Relaxed structures: P63cm YInO3(10-10) on P63/mmc YCuO2(11-22)

1 cell of YInO3(10-10) on 1 of YCuO2(11-22), with [1-210] along [1-100]; the film is strained by −2.9% and −3.1% in the plane and +3.2% along its normal. The learned potential PET-MAD placed the film on the substrate, for up to three pairs of terminations. DFT then relaxed up to 6 Å on each side of the interface, with the rest of the substrate held and the rest of the film rigid, and the same atoms of each slab alone.

The interface (22 Cu, 24 In, 116 O and 46 Y atoms), relaxed in r2SCAN+rVV10:
208
Lattice="6.0948 0 0 0 11.8803 0 0 0 53.76" pbc="T T F"
O 0.979 6.693 6.728
Cu 1.133 8.359 7.31
O 1.173 10.129 7.701
Y 5.937 5.588 7.958
Y 3.039 11.124 8.039
O 4.909 0.304 8.342
O 3.962 6.238 8.312
Cu 3.879 7.962 8.752
Cu 4.952 2.003 8.888
O 5.035 3.776 9.244
O 4.029 9.686 9.27
Y 6.091 10.678 9.475
Y 3.103 4.872 9.705
O 1.004 5.669 9.866
O 2.049 11.663 9.889
Cu 2.096 1.5 10.439
Cu 1.038 7.432 10.374
O 2.066 3.236 10.93
O 1.016 9.149 10.952
Y 0.016 4.115 11.233
Y 3.045 10.121 11.288
O 4.107 5.165 11.6
O 5.08 11.089 11.565
Cu 5.071 0.938 12.092
Cu 4.087 6.889 12.132
O 5.079 2.67 12.635
O 4.063 8.61 12.635
Y 3.047 3.648 12.939
Y 0 9.588 12.939
O 1.016 4.626 13.242
O 2.032 10.566 13.242
Cu 2.032 0.417 13.779
Cu 1.016 6.357 13.779
O 2.032 2.148 14.316
O 1.016 8.089 14.316
Y 0 3.127 14.619
Y 3.047 9.067 14.619
O 4.063 4.105 14.922
O 5.079 10.045 14.922
Cu 4.063 5.836 15.459
Cu 5.079 11.776 15.459
O 5.079 1.627 15.996
O 4.063 7.568 15.996
Y 3.047 2.606 16.3
Y 0 8.546 16.3
O 1.016 3.584 16.603
O 2.032 9.524 16.603
Cu 1.016 5.315 17.14
Cu 2.032 11.255 17.14
O 2.032 1.106 17.677
O 1.016 7.046 17.677
Y 0 2.085 17.98
Y 3.047 8.025 17.98
O 4.063 3.063 18.284
O 5.079 9.003 18.284
Cu 4.063 4.794 18.82
Cu 5.079 10.734 18.82
O 5.079 0.585 19.357
O 4.063 6.525 19.357
Y 3.047 1.563 19.661
Y 0 7.503 19.661
O 1.023 2.547 19.973
O 2.019 8.499 19.961
Cu 0.988 4.257 20.58
Cu 2.039 10.215 20.56
O 2.09 0.075 21.072
O 0.924 5.997 21.071
Y 2.97 6.946 21.322
Y 0.058 1.062 21.381
O 4.97 7.986 21.483
O 4.128 2.144 21.639
Cu 5.097 9.8 21.66
Cu 3.928 3.87 22.297
O 5.173 11.319 22.708
O 3.869 5.61 22.934
Y 3.22 0.595 23.038
Y 5.915 6.578 23.003
O 1.227 1.751 23.239
O 1.805 7.733 23.158
Cu 1.279 3.554 23.568
Cu 1.747 9.493 23.633
Cu 5.08 9.706 23.975
O 1.104 5.226 24.341
O 1.954 11.138 24.414
O 4.772 7.833 24.463
O 4.458 1.266 24.71
Y 2.761 6.735 24.828
Y 0.445 0.82 25.071
O 0.273 2.882 26.219
O 4.151 4.872 26.227
O 5.099 10.605 26.235
In 0.231 4.975 26.269
O 2.816 8.777 26.255
In 2.957 10.91 26.278
Y 4.176 2.465 26.438
O 0.769 6.974 26.53
O 2.312 1.038 26.575
Y 4.973 8.279 26.603
O 5.472 1.125 27.973
O 1.334 4.648 28.145
O 3.735 7.078 28.108
O 1.812 10.593 28.142
Y 1.349 2.243 28.249
In 3.431 5.061 28.242
Y 1.771 8.186 28.236
In 5.804 10.996 28.235
O 3.5 3.008 28.496
O 5.735 8.953 28.566
O 2.291 1.064 30.095
Y 4.526 1.775 30.117
O 0.315 2.926 30.13
In 0.51 4.977 30.097
O 4.511 5.349 30.094
O 0.829 6.993 30.109
O 2.8 8.875 30.139
In 2.619 10.921 30.095
O 4.715 11.321 30.081
Y 4.68 7.701 30.16
O 3.704 2.932 31.819
O 5.512 8.873 31.819
Y 1.552 2.203 31.978
O 1.498 4.658 31.979
In 3.592 4.978 31.978
Y 1.569 8.144 31.979
O 1.622 10.599 31.981
In 5.623 10.918 31.977
O 5.693 1.067 32.146
O 3.523 7.007 32.148
O 2.646 1.067 33.68
O 0.476 7.008 33.68
Y 4.599 2.204 33.849
O 4.547 4.658 33.846
In 0.545 4.978 33.848
Y 4.617 8.144 33.849
O 4.671 10.598 33.847
In 2.577 10.919 33.848
O 0.657 2.932 34.007
O 2.465 8.873 34.008
O 5.423 1.064 35.719
Y 1.56 1.757 35.718
O 3.446 2.927 35.718
In 3.592 4.973 35.718
O 1.498 5.333 35.719
O 3.794 7.004 35.72
Y 1.56 7.697 35.719
O 5.77 8.867 35.719
In 5.622 10.912 35.718
O 1.621 11.273 35.717
O 0.657 2.932 37.43
O 2.464 8.873 37.43
Y 4.6 2.203 37.589
O 4.545 4.658 37.59
In 0.544 4.978 37.589
Y 4.617 8.144 37.59
O 4.67 10.599 37.592
In 2.576 10.918 37.588
O 2.646 1.067 37.757
O 0.475 7.007 37.759
O 5.693 1.067 39.291
O 3.523 7.008 39.291
Y 1.552 2.204 39.46
O 1.499 4.658 39.457
In 3.593 4.978 39.459
Y 1.569 8.144 39.46
O 1.623 10.598 39.458
In 5.624 10.919 39.459
O 3.704 2.932 39.618
O 5.512 8.873 39.619
O 2.375 1.064 41.33
Y 4.607 1.757 41.329
O 0.398 2.927 41.329
In 0.545 4.973 41.329
O 4.545 5.333 41.33
O 0.747 7.004 41.331
Y 4.608 7.697 41.33
O 2.723 8.867 41.33
In 2.575 10.912 41.329
O 4.669 11.273 41.328
O 3.699 2.919 43.031
O 5.518 8.859 43.032
Y 1.551 2.201 43.166
O 1.464 4.657 43.225
In 3.57 4.967 43.193
Y 1.571 8.143 43.167
O 1.658 10.598 43.227
In 5.644 10.907 43.192
O 5.687 1.063 43.373
O 3.53 7.003 43.376
O 2.671 1.083 44.875
O 0.453 7.023 44.875
Y 4.619 2.185 45.123
O 4.509 4.587 45.059
In 0.478 4.962 45.103
Y 4.598 8.126 45.124
O 4.71 10.528 45.061
In 2.643 10.903 45.105
O 0.671 2.898 45.206
O 2.452 8.838 45.209
Y 1.611 1.673 46.737
Y 1.513 7.61 46.737
O 5.542 0.98 46.846
O 3.676 6.92 46.844
In 3.366 4.935 46.859
In 5.853 10.877 46.859
O 3.357 2.948 47.046
O 1.301 5.378 46.97
O 5.867 8.89 47.046
O 1.823 11.322 46.971

The strained slab of P63cm YInO3(10-10) alone (24 In, 72 O and 24 Y atoms), relaxed in r2SCAN+rVV10:
120
Lattice="6.0948 0 0 0 11.8803 0 0 0 34.56" pbc="T T F"
O 0.605 2.993 6.879
O 2.521 8.933 6.879
O 4.379 4.564 6.989
O 4.842 10.504 6.988
In 0.351 4.986 7.082
In 2.775 10.926 7.082
O 2.79 1.035 7.172
Y 4.602 2.296 7.214
O 0.336 6.976 7.173
Y 4.618 8.236 7.214
O 5.688 1.129 8.729
O 3.532 7.069 8.73
Y 1.557 2.202 8.844
In 3.538 5.014 8.838
Y 1.568 8.142 8.844
In 5.682 10.954 8.838
O 1.467 4.687 8.897
O 1.659 10.628 8.897
O 3.682 2.936 9.099
O 5.538 8.877 9.1
O 0.409 2.924 10.747
O 4.512 5.35 10.726
O 2.716 8.864 10.748
O 4.707 11.29 10.725
O 2.381 1.075 10.764
Y 4.614 1.765 10.786
In 0.522 4.98 10.763
O 0.744 7.016 10.764
Y 4.606 7.704 10.787
In 2.603 10.92 10.763
O 3.706 2.933 12.465
O 5.513 8.873 12.465
Y 1.554 2.204 12.623
O 1.5 4.659 12.625
In 3.593 4.978 12.624
Y 1.571 8.145 12.624
O 1.624 10.599 12.626
In 5.625 10.919 12.623
O 5.695 1.068 12.792
O 3.525 7.008 12.794
O 2.648 1.068 14.326
O 0.478 7.008 14.326
Y 4.601 2.204 14.495
O 4.548 4.659 14.492
In 0.547 4.979 14.494
Y 4.618 8.144 14.495
O 4.673 10.598 14.493
In 2.578 10.919 14.494
O 0.658 2.933 14.653
O 2.466 8.874 14.654
O 5.425 1.065 16.365
Y 1.562 1.758 16.364
O 3.447 2.928 16.364
In 3.594 4.974 16.363
O 1.499 5.334 16.365
O 3.796 7.005 16.366
Y 1.562 7.698 16.364
O 5.772 8.867 16.365
In 5.624 10.912 16.364
O 1.623 11.273 16.363
O 0.658 2.933 18.076
O 2.466 8.873 18.076
Y 4.602 2.204 18.234
O 4.547 4.659 18.236
In 0.546 4.978 18.235
Y 4.619 8.145 18.235
O 4.672 10.599 18.237
In 2.578 10.919 18.234
O 2.648 1.068 18.403
O 0.477 7.008 18.405
O 5.695 1.068 19.937
O 3.525 7.008 19.937
Y 1.554 2.204 20.105
O 1.501 4.659 20.102
In 3.594 4.979 20.105
Y 1.571 8.144 20.105
O 1.625 10.598 20.104
In 5.626 10.919 20.105
O 3.706 2.933 20.264
O 5.514 8.874 20.265
O 2.377 1.065 21.976
Y 4.609 1.758 21.975
O 0.4 2.928 21.975
In 0.546 4.974 21.974
O 4.547 5.334 21.976
O 0.748 7.005 21.976
Y 4.61 7.698 21.975
O 2.724 8.867 21.976
In 2.577 10.912 21.975
O 4.671 11.273 21.974
O 3.7 2.92 23.676
O 5.52 8.859 23.677
Y 1.553 2.202 23.812
In 3.572 4.968 23.839
Y 1.573 8.143 23.813
In 5.646 10.908 23.838
O 1.466 4.657 23.871
O 1.659 10.598 23.873
O 5.689 1.063 24.019
O 3.531 7.004 24.022
O 2.673 1.084 25.521
O 0.454 7.024 25.521
O 4.511 4.588 25.705
In 0.48 4.963 25.749
O 4.712 10.529 25.707
Y 4.621 2.185 25.769
Y 4.6 8.127 25.77
In 2.645 10.904 25.751
O 0.672 2.899 25.852
O 2.454 8.839 25.854
Y 1.613 1.673 27.383
Y 1.515 7.61 27.382
O 5.544 0.981 27.491
In 3.368 4.936 27.504
O 3.677 6.921 27.49
In 5.854 10.877 27.505
O 1.303 5.378 27.616
O 1.825 11.322 27.617
O 3.359 2.948 27.692
O 5.868 8.891 27.692

The interface (22 Cu, 24 In, 116 O and 46 Y atoms), relaxed in r2SCAN+rVV10:
208
Lattice="6.0948 0 0 0 11.8803 0 0 0 53.76" pbc="T T F"
O 0.979 6.693 6.591
Cu 1.133 8.359 7.174
O 1.173 10.129 7.565
Y 5.937 5.588 7.822
Y 3.039 11.124 7.903
O 4.909 0.304 8.206
O 3.962 6.238 8.176
Cu 3.879 7.962 8.616
Cu 4.952 2.003 8.752
O 5.035 3.776 9.108
O 4.029 9.686 9.133
Y 6.091 10.678 9.339
Y 3.103 4.872 9.569
O 1.004 5.669 9.729
O 2.049 11.663 9.753
Cu 1.038 7.432 10.238
Cu 2.096 1.5 10.303
O 2.066 3.236 10.793
O 1.016 9.149 10.816
Y 0.016 4.115 11.097
Y 3.045 10.121 11.152
O 5.08 11.089 11.429
O 4.107 5.165 11.463
Cu 5.071 0.938 11.956
Cu 4.087 6.889 11.995
O 5.079 2.67 12.499
O 4.063 8.61 12.499
Y 3.047 3.648 12.803
Y 0 9.588 12.803
O 1.016 4.626 13.106
O 2.032 10.566 13.106
Cu 2.032 0.417 13.643
Cu 1.016 6.357 13.643
O 2.032 2.148 14.18
O 1.016 8.089 14.18
Y 0 3.127 14.483
Y 3.047 9.067 14.483
O 4.063 4.105 14.786
O 5.079 10.045 14.786
Cu 4.063 5.836 15.323
Cu 5.079 11.776 15.323
O 5.079 1.627 15.86
O 4.063 7.568 15.86
Y 3.047 2.606 16.163
Y 0 8.546 16.163
O 1.016 3.584 16.467
O 2.032 9.524 16.467
Cu 1.016 5.315 17.004
Cu 2.032 11.255 17.004
O 2.032 1.106 17.541
O 1.016 7.046 17.541
Y 0 2.085 17.844
Y 3.047 8.025 17.844
O 4.063 3.063 18.147
O 5.079 9.003 18.147
Cu 4.063 4.794 18.684
Cu 5.079 10.734 18.684
O 5.079 0.585 19.221
O 4.063 6.525 19.221
Y 3.047 1.563 19.524
Y 0 7.503 19.524
O 1.015 2.568 19.826
O 2.052 8.477 19.85
Cu 1.026 4.289 20.404
Cu 2.026 10.203 20.374
O 1.994 0.057 20.885
O 1.035 6.019 20.929
Y 6.075 1.069 21.157
Y 3.083 6.989 21.251
O 4.029 2.005 21.5
O 5.097 8.012 21.468
Cu 5.071 9.734 22.043
Cu 4.065 3.731 22.052
O 5.077 11.468 22.608
O 4.124 5.428 22.664
Y 3.001 0.492 22.863
Y 0.064 6.563 22.942
O 1.03 1.63 23.118
O 2.101 7.456 23.229
Cu 1.067 3.394 23.614
Cu 2.019 9.188 23.765
O 1.083 5.071 24.326
O 4.781 7.451 24.402
O 1.93 10.911 24.444
Y 5.95 0.409 24.489
O 4.047 1.362 24.616
Y 3.267 5.881 24.626
Cu 3.685 10.368 25.191
O 5.359 10.061 26.016
O 0.855 1.248 26.336
In 2.973 1.838 26.317
O 2.824 3.914 26.272
In 5.383 7.868 26.284
O 1.341 7.338 26.418
Y 0.881 5 26.599
O 4.845 5.765 26.567
Y 1.263 10.754 26.783
O 3.174 11.729 26.983
In 0.004 1.741 28.242
O 4.369 8.187 28.187
O 4.01 2.183 28.257
O 0.181 3.789 28.313
Y 4.038 4.502 28.266
In 2.259 7.653 28.294
O 2.163 5.623 28.375
Y 4.184 10.497 28.443
O 0.001 11.553 28.421
O 1.984 9.669 28.507
O 5.002 5.688 30.006
O 3.246 11.633 30.104
O 0.992 1.488 30.165
In 3.102 1.808 30.164
Y 1.066 4.927 30.232
O 1.196 7.381 30.185
In 5.199 7.724 30.162
Y 1.1 10.893 30.292
O 3.034 3.831 30.381
O 5.233 9.748 30.427
O 0.002 3.821 31.908
O 2.172 9.761 31.908
O 4.073 1.472 32.073
In 0.072 1.792 32.076
Y 4.143 4.957 32.076
O 4.197 7.412 32.074
In 2.103 7.732 32.076
Y 4.126 10.897 32.076
O 1.991 5.686 32.236
O 0.183 11.626 32.234
In 3.118 1.786 33.945
O 1.024 2.147 33.947
O 3.32 3.818 33.947
Y 1.087 4.511 33.946
O 5.296 5.68 33.947
In 5.149 7.725 33.946
O 1.148 8.086 33.945
O 4.949 9.758 33.947
Y 1.086 10.451 33.946
O 2.972 11.621 33.946
O 1.99 5.686 35.658
O 0.183 11.626 35.657
O 4.072 1.472 35.818
In 0.07 1.791 35.817
Y 4.143 4.958 35.817
O 4.196 7.412 35.819
In 2.102 7.732 35.816
Y 4.126 10.897 35.816
O 0.002 3.821 35.987
O 2.172 9.761 35.985
O 3.05 3.821 37.519
O 5.22 9.761 37.519
O 1.025 1.472 37.684
In 3.119 1.792 37.687
Y 1.095 4.957 37.687
O 1.15 7.412 37.685
In 5.15 7.732 37.687
Y 1.078 10.897 37.687
O 5.038 5.686 37.847
O 3.23 11.626 37.846
In 0.071 1.786 39.556
O 4.071 2.147 39.558
O 0.273 3.818 39.558
Y 4.134 4.511 39.557
O 2.249 5.68 39.558
In 2.101 7.725 39.557
O 4.195 8.086 39.556
O 1.902 9.758 39.557
Y 4.134 10.451 39.557
O 6.019 11.621 39.557
O 5.038 5.686 41.269
O 3.23 11.626 41.268
O 1.024 1.472 41.428
In 3.118 1.791 41.428
Y 1.096 4.958 41.428
O 1.149 7.412 41.43
In 5.15 7.732 41.427
Y 1.079 10.897 41.427
O 3.049 3.821 41.598
O 5.22 9.761 41.596
O 0.015 3.828 43.116
O 2.162 9.768 43.116
O 4.045 1.483 43.318
In 0.055 1.796 43.29
Y 4.153 4.951 43.26
O 4.225 7.424 43.319
In 2.119 7.737 43.291
Y 4.117 10.89 43.26
O 2.003 5.684 43.466
O 0.172 11.624 43.464
O 5.335 5.661 45.098
O 2.937 11.6 45.098
In 3.073 1.797 45.203
O 1.001 2.169 45.158
O 3.328 3.85 45.175
Y 1.113 4.52 45.22
In 5.197 7.737 45.203
O 1.174 8.11 45.158
O 4.944 9.79 45.176
Y 1.062 10.46 45.218
Y 4.218 5.028 46.843
Y 4.055 10.968 46.843
O 2.056 5.708 46.922
O 0.123 11.648 46.923
In 5.953 1.762 46.958
In 2.321 7.702 46.956
O 3.884 1.359 47.072
O 4.392 7.298 47.076
O 5.947 3.744 47.184
O 2.326 9.683 47.183

The strained slab of P63cm YInO3(10-10) alone (24 In, 72 O and 24 Y atoms), relaxed in r2SCAN+rVV10:
120
Lattice="6.0948 0 0 0 11.8803 0 0 0 34.56" pbc="T T F"
O 2.884 3.749 6.857
O 5.369 9.689 6.857
O 0.84 1.356 6.964
O 1.319 7.295 6.963
In 2.901 1.764 7.07
O 5.093 5.707 7.127
In 5.353 7.704 7.071
O 3.16 11.648 7.126
Y 1.158 5.026 7.191
Y 1.001 10.967 7.191
In 0.014 1.798 8.826
Y 4.15 4.526 8.815
In 2.144 7.738 8.825
Y 4.103 10.466 8.815
O 4.035 2.173 8.87
O 0.271 3.852 8.862
O 2.278 5.662 8.94
O 4.218 8.112 8.87
O 1.887 9.792 8.861
O 5.975 11.602 8.94
O 5.041 5.682 10.572
O 3.211 11.622 10.571
O 0.988 1.484 10.711
In 3.092 1.797 10.739
O 1.17 7.424 10.71
In 5.16 7.737 10.739
Y 1.095 4.943 10.772
Y 1.062 10.884 10.771
O 3.051 3.829 10.921
O 5.202 9.769 10.921
O 6.089 3.821 12.437
O 2.164 9.762 12.437
O 4.064 1.472 12.603
In 0.063 1.792 12.605
Y 4.134 4.958 12.606
O 4.189 7.412 12.604
In 2.094 7.733 12.605
Y 4.117 10.898 12.606
O 1.982 5.687 12.765
O 0.174 11.627 12.764
In 3.11 1.787 14.475
O 1.015 2.147 14.476
O 3.312 3.818 14.476
Y 1.078 4.511 14.475
O 5.288 5.681 14.476
In 5.14 7.726 14.475
O 1.139 8.086 14.474
O 4.941 9.758 14.476
Y 1.078 10.451 14.475
O 2.964 11.622 14.475
O 1.982 5.686 16.187
O 0.175 11.627 16.187
O 4.063 1.472 16.347
In 0.062 1.792 16.346
Y 4.135 4.958 16.346
O 4.188 7.413 16.348
In 2.094 7.732 16.345
Y 4.118 10.897 16.345
O 6.088 3.821 16.516
O 2.164 9.761 16.514
O 3.041 3.821 18.048
O 5.211 9.762 18.048
O 1.017 1.472 18.214
In 3.11 1.792 18.216
Y 1.087 4.958 18.216
O 1.141 7.412 18.215
In 5.142 7.733 18.216
Y 1.07 10.898 18.216
O 5.03 5.687 18.376
O 3.222 11.627 18.375
In 0.062 1.787 20.085
O 4.063 2.147 20.087
O 0.264 3.818 20.087
Y 4.126 4.511 20.086
O 2.24 5.681 20.087
In 2.093 7.726 20.086
O 4.187 8.086 20.085
O 1.893 9.758 20.087
Y 4.125 10.451 20.086
O 6.011 11.622 20.086
O 5.029 5.686 21.798
O 3.222 11.627 21.798
O 1.016 1.472 21.958
In 3.109 1.792 21.957
Y 1.087 4.958 21.957
O 1.14 7.413 21.959
In 5.141 7.732 21.956
Y 1.07 10.897 21.956
O 3.041 3.821 22.127
O 5.211 9.761 22.125
O 0.006 3.828 23.645
O 2.153 9.768 23.645
O 4.037 1.483 23.847
In 0.046 1.797 23.819
Y 4.144 4.951 23.789
O 4.216 7.424 23.848
In 2.111 7.737 23.82
Y 4.108 10.89 23.79
O 1.995 5.684 23.995
O 0.163 11.624 23.993
O 5.326 5.661 25.627
O 2.928 11.6 25.627
In 3.064 1.797 25.732
O 0.992 2.169 25.688
O 3.319 3.85 25.704
Y 1.104 4.52 25.749
In 5.188 7.737 25.733
O 1.165 8.11 25.687
O 4.935 9.791 25.705
Y 1.054 10.46 25.748
Y 4.21 5.028 27.372
Y 4.046 10.968 27.372
In 5.944 1.762 27.487
O 2.047 5.708 27.451
In 2.313 7.702 27.485
O 0.114 11.649 27.452
O 3.876 1.359 27.601
O 4.383 7.298 27.605
O 5.938 3.744 27.713
O 2.318 9.683 27.712

The interface (22 Cu, 24 In, 116 O and 46 Y atoms), relaxed in r2SCAN+rVV10:
208
Lattice="6.0948 0 0 0 11.8803 0 0 0 53.76" pbc="T T F"
O 0.979 6.693 6.551
Cu 1.133 8.359 7.133
O 1.173 10.129 7.524
Y 5.937 5.588 7.782
Y 3.039 11.124 7.862
O 3.962 6.238 8.136
O 4.909 0.304 8.165
Cu 3.879 7.962 8.575
Cu 4.952 2.003 8.711
O 5.035 3.776 9.067
O 4.029 9.686 9.093
Y 6.091 10.678 9.299
Y 3.103 4.872 9.528
O 1.004 5.669 9.689
O 2.049 11.663 9.712
Cu 1.038 7.432 10.198
Cu 2.096 1.5 10.262
O 2.066 3.236 10.753
O 1.016 9.149 10.776
Y 0.016 4.115 11.057
Y 3.045 10.121 11.111
O 4.107 5.165 11.423
O 5.08 11.089 11.388
Cu 5.071 0.938 11.916
Cu 4.087 6.889 11.955
O 5.079 2.67 12.459
O 4.063 8.61 12.459
Y 3.047 3.648 12.762
Y 0 9.588 12.762
O 1.016 4.626 13.065
O 2.032 10.566 13.065
Cu 2.032 0.417 13.602
Cu 1.016 6.357 13.602
O 2.032 2.148 14.139
O 1.016 8.089 14.139
Y 0 3.127 14.443
Y 3.047 9.067 14.443
O 4.063 4.105 14.746
O 5.079 10.045 14.746
Cu 4.063 5.836 15.283
Cu 5.079 11.776 15.283
O 5.079 1.627 15.82
O 4.063 7.568 15.82
Y 3.047 2.606 16.123
Y 0 8.546 16.123
O 1.016 3.584 16.426
O 2.032 9.524 16.426
Cu 1.016 5.315 16.963
Cu 2.032 11.255 16.963
O 2.032 1.106 17.5
O 1.016 7.046 17.5
Y 0 2.085 17.803
Y 3.047 8.025 17.803
O 4.063 3.063 18.107
O 5.079 9.003 18.107
Cu 4.063 4.794 18.644
Cu 5.079 10.734 18.644
O 5.079 0.585 19.181
O 4.063 6.525 19.181
Y 3.047 1.563 19.484
Y 0 7.503 19.484
O 1.068 2.564 19.731
O 2.007 8.461 19.795
Cu 0.957 4.272 20.259
Cu 2.054 10.196 20.293
O 2.135 0.035 20.848
O 0.844 5.952 20.84
Y 2.908 6.879 21.131
Y 0.128 1.126 21.159
O 4.142 1.933 21.538
O 4.914 7.896 21.453
Cu 3.894 3.637 22.043
Cu 5.18 9.61 21.984
O 5.404 11.391 22.33
O 3.694 5.337 22.576
Y 3.324 0.187 22.782
Y 5.734 6.292 22.847
O 1.653 7.279 23.042
O 1.312 1.572 23.183
Cu 1.756 8.966 23.54
O 1.975 10.683 23.675
Cu 0.965 3.236 23.849
O 0.546 4.92 24.389
Y 0.425 11.808 24.38
Y 2.553 5.936 24.537
O 4.497 7.174 24.524
Cu 4.456 9.121 24.623
O 4.472 11.057 24.77
O 5.192 2.215 26.35
O 3.428 4.849 26.264
In 1.028 8.908 26.342
In 3.17 2.84 26.404
O 1.436 6.861 26.362
Y 5.283 6.199 26.479
O 0.65 10.932 26.463
O 2.618 0.908 26.561
Y 4.701 0.036 26.793
O 5.167 8.435 26.775
O 6.038 4.888 28.091
In 0.023 2.818 28.171
O 2.139 3.233 28.26
Y 2.081 5.599 28.311
O 1.87 9.109 28.29
In 3.952 8.719 28.387
O 3.929 10.801 28.393
Y 1.811 11.574 28.377
O 4.002 6.655 28.465
O 6 0.805 28.615
O 0.939 6.703 29.99
O 2.984 0.814 30.061
O 5.139 3.177 30.117
In 3.022 2.838 30.182
Y 5.065 5.583 30.185
In 0.933 8.744 30.168
O 4.945 9.042 30.224
Y 4.956 11.55 30.28
O 2.901 4.881 30.361
O 1.014 10.795 30.385
Y 1.95 0.099 32.069
O 5.813 0.793 32.07
O 2.011 2.464 32.068
In 6.013 2.825 32.069
O 0.065 4.87 32.07
Y 1.95 6.039 32.069
O 4.184 6.733 32.071
O 1.887 8.403 32.07
In 3.982 8.764 32.069
O 3.836 10.809 32.069
O 2.854 4.864 33.781
O 1.047 10.804 33.781
In 2.966 2.818 33.939
O 5.06 3.138 33.942
Y 5.007 5.592 33.94
In 0.934 8.759 33.94
O 4.936 9.079 33.941
Y 4.99 11.534 33.939
O 3.036 0.789 34.108
O 0.865 6.729 34.11
O 6.084 0.789 35.642
O 3.913 6.729 35.642
In 6.014 2.818 35.81
O 2.014 3.139 35.809
Y 1.959 5.593 35.811
In 3.983 8.759 35.81
O 1.889 9.079 35.808
Y 1.942 11.533 35.811
O 5.902 4.864 35.97
O 4.094 10.804 35.969
Y 4.997 0.099 37.68
O 2.765 0.793 37.681
O 5.059 2.464 37.679
In 2.965 2.825 37.68
O 3.113 4.87 37.681
Y 4.998 6.039 37.68
O 1.137 6.733 37.681
O 4.935 8.403 37.681
In 0.935 8.764 37.68
O 0.788 10.809 37.68
O 5.902 4.864 39.392
O 4.094 10.804 39.392
In 6.013 2.818 39.55
O 2.013 3.138 39.553
Y 1.96 5.592 39.551
In 3.982 8.759 39.551
O 1.888 9.079 39.552
Y 1.942 11.534 39.55
O 6.084 0.789 39.719
O 3.913 6.729 39.721
O 3.036 0.789 41.253
O 0.866 6.729 41.253
In 2.967 2.818 41.421
O 5.061 3.139 41.419
Y 5.006 5.593 41.422
In 0.935 8.759 41.421
O 4.937 9.079 41.419
Y 4.99 11.533 41.422
O 2.855 4.864 41.581
O 1.047 10.804 41.58
Y 1.955 0.1 43.258
O 5.818 0.786 43.286
O 2.047 2.45 43.317
In 6.036 2.821 43.279
O 0.057 4.875 43.298
Y 1.946 6.04 43.258
O 4.18 6.727 43.286
O 1.855 8.391 43.318
In 3.96 8.761 43.279
O 3.846 10.816 43.297
O 2.876 4.862 44.948
O 1.027 10.803 44.949
O 5.092 3.119 45.147
O 4.906 9.06 45.144
In 3.023 2.785 45.203
Y 5.005 5.59 45.203
In 0.88 8.727 45.204
Y 4.993 11.532 45.202
O 3.03 0.732 45.321
O 0.874 6.672 45.322
Y 1.964 5.494 46.833
Y 1.942 11.436 46.834
O 0.125 0.82 46.892
O 3.779 6.76 46.888
In 0.126 2.809 46.961
In 3.782 8.748 46.959
O 2.201 3.228 47.06
O 1.711 9.169 47.06
O 5.96 4.797 47.179
O 4.041 10.737 47.176

The strained slab of P63cm YInO3(10-10) alone (24 In, 72 O and 24 Y atoms), relaxed in r2SCAN+rVV10:
120
Lattice="6.0948 0 0 0 11.8803 0 0 0 34.56" pbc="T T F"
O 5.236 2.415 6.949
O 3.204 4.852 6.88
O 4.745 8.355 6.949
O 0.681 10.792 6.88
In 3.177 2.861 7.049
In 0.709 8.801 7.049
O 2.873 0.874 7.08
O 1.013 6.814 7.08
Y 5.036 0.183 7.18
Y 4.944 6.123 7.18
O 5.881 4.902 8.712
O 4.099 10.842 8.712
In 6.074 2.836 8.807
O 2.048 3.211 8.849
Y 1.933 5.616 8.792
In 3.906 8.776 8.807
O 1.837 9.151 8.85
Y 1.952 11.556 8.791
O 0.006 0.775 9.046
O 3.88 6.715 9.045
O 3.02 0.79 10.543
O 0.865 6.731 10.543
In 2.98 2.828 10.718
O 5.087 3.139 10.686
Y 4.999 5.6 10.749
In 0.904 8.768 10.719
O 4.892 9.078 10.686
Y 4.98 11.54 10.749
O 2.854 4.879 10.886
O 1.031 10.819 10.886
Y 1.942 0.097 12.585
O 5.804 0.79 12.585
O 2.003 2.462 12.584
In 6.004 2.823 12.585
O 0.057 4.868 12.586
Y 1.942 6.037 12.585
O 4.176 6.73 12.586
O 1.879 8.401 12.586
In 3.974 8.762 12.584
O 3.827 10.807 12.584
O 2.846 4.862 14.296
O 1.038 10.802 14.296
In 2.957 2.816 14.455
O 5.052 3.136 14.458
Y 4.999 5.59 14.456
In 0.926 8.757 14.455
O 4.927 9.076 14.456
Y 4.981 11.531 14.455
O 3.028 0.787 14.623
O 0.857 6.727 14.625
O 6.075 0.787 16.157
O 3.905 6.727 16.158
In 6.006 2.816 16.325
O 2.005 3.137 16.324
Y 1.951 5.591 16.326
In 3.974 8.757 16.326
O 1.881 9.076 16.323
Y 1.934 11.531 16.326
O 5.894 4.862 16.486
O 4.086 10.802 16.484
Y 4.989 0.097 18.195
O 2.757 0.79 18.196
O 5.051 2.462 18.195
In 2.957 2.823 18.196
O 3.104 4.868 18.197
Y 4.989 6.037 18.196
O 1.128 6.73 18.197
O 4.926 8.401 18.197
In 0.926 8.762 18.195
O 0.78 10.807 18.195
O 5.893 4.862 19.907
O 4.086 10.802 19.907
In 6.005 2.816 20.066
O 2.004 3.136 20.069
Y 1.951 5.59 20.067
In 3.973 8.757 20.066
O 1.88 9.076 20.067
Y 1.934 11.531 20.066
O 6.075 0.787 20.234
O 3.904 6.727 20.236
O 3.028 0.787 21.768
O 0.858 6.727 21.768
In 2.958 2.816 21.936
O 5.053 3.137 21.935
Y 4.998 5.591 21.937
In 0.927 8.757 21.936
O 4.928 9.076 21.934
Y 4.981 11.531 21.937
O 2.846 4.862 22.097
O 1.038 10.802 22.095
Y 1.947 0.097 23.773
O 5.809 0.784 23.802
O 2.038 2.448 23.832
In 6.028 2.819 23.795
O 0.048 4.873 23.814
Y 1.938 6.038 23.773
O 4.172 6.725 23.802
O 1.847 8.389 23.833
In 3.951 8.758 23.794
O 3.837 10.813 23.812
O 2.867 4.86 25.464
O 1.018 10.801 25.465
In 3.014 2.783 25.718
O 5.084 3.116 25.662
Y 4.997 5.588 25.718
In 0.872 8.724 25.72
O 4.898 9.058 25.659
Y 4.985 11.529 25.717
O 3.021 0.729 25.836
O 0.866 6.669 25.837
Y 1.955 5.492 27.348
Y 1.934 11.434 27.349
O 0.117 0.818 27.407
O 3.771 6.758 27.404
In 0.118 2.807 27.476
In 3.774 8.746 27.475
O 2.193 3.226 27.576
O 1.703 9.166 27.575
O 5.952 4.794 27.694
O 4.032 10.735 27.692
